Relaxed structures from a DFT study of a (001) superlattice of rutile TiO2 and SiO2; 2 and 1 cation planes in turn, stress-free

They can include metastable forms, forms that only their symmetry keeps from distorting, and reference structures, such as a clean host or a free molecule. Many lattices were held, and may come from another functional. Learned potentials proposed many of the starting structures, and made any amorphous part.

A crystal, started in the rutile structure (Ti2SiO6), loosely relaxed in PBEsol with the lattice free:
{"group": "C2/c", "cell": {"a": 6.309, "b": 6.297, "c": 17.205, "beta": 90.19}, "sites": [["O", "8f", 0, 0.3118, 0.3271], ["O", "8f", 0.0001, 0.312, 0.6729], ["O", "8f", 0.0001, 0.2914, 0.4998], ["O", "8f", 0.1872, 0, 0.5771], ["O", "8f", 0.1885, 0.0002, 0.923], ["O", "8f", 0.2087, 0.0001, 0.7489], ["Si", "4a", 0, 0, 0], ["Si", "4e", 0, 0.4998, 0.25], ["Ti", "8f", 0.0106, 0.4976, 0.9169], ["Ti", "8f", 0.015, 0.0015, 0.333]]}

A crystal, started in the rutile structure (Ti2SiO6), relaxed in PBEsol with the lattice free:
{"group": "P2_1/c", "cell": {"a": 4.455, "b": 4.459, "c": 9.674, "beta": 117.2}, "sites": [["O", "4e", 0.0337, 0.1868, 0.8457], ["O", "4e", 0.2889, 0.708, 0.9981], ["O", "4e", 0.3431, 0.1878, 0.154], ["Si", "2a", 0, 0, 0], ["Ti", "4e", 0.3377, 0.0213, 0.3339]]}

A crystal, started in the rutile structure (Ti2SiO6), relaxed in r2SCAN+rVV10 with the lattice free:
{"group": "P2_1/c", "cell": {"a": 4.444, "b": 4.444, "c": 9.68, "beta": 117.27}, "sites": [["O", "4e", 0.034, 0.1877, 0.8461], ["O", "4e", 0.2898, 0.7096, 0.9995], ["O", "4e", 0.3421, 0.1881, 0.1538], ["Si", "2a", 0, 0, 0], ["Ti", "4e", 0.335, 0.0073, 0.3337]]}

A crystal, started in the rutile structure (Ti2SiO6), relaxed in LDA with the lattice free:
{"group": "P2_1/c", "cell": {"a": 4.418, "b": 4.419, "c": 9.616, "beta": 117.26}, "sites": [["O", "4e", 0.0339, 0.1882, 0.8456], ["O", "4e", 0.2898, 0.7089, 0.999], ["O", "4e", 0.3433, 0.1887, 0.1542], ["Si", "2a", 0, 0, 0], ["Ti", "4e", 0.3356, 0.0094, 0.3337]]}
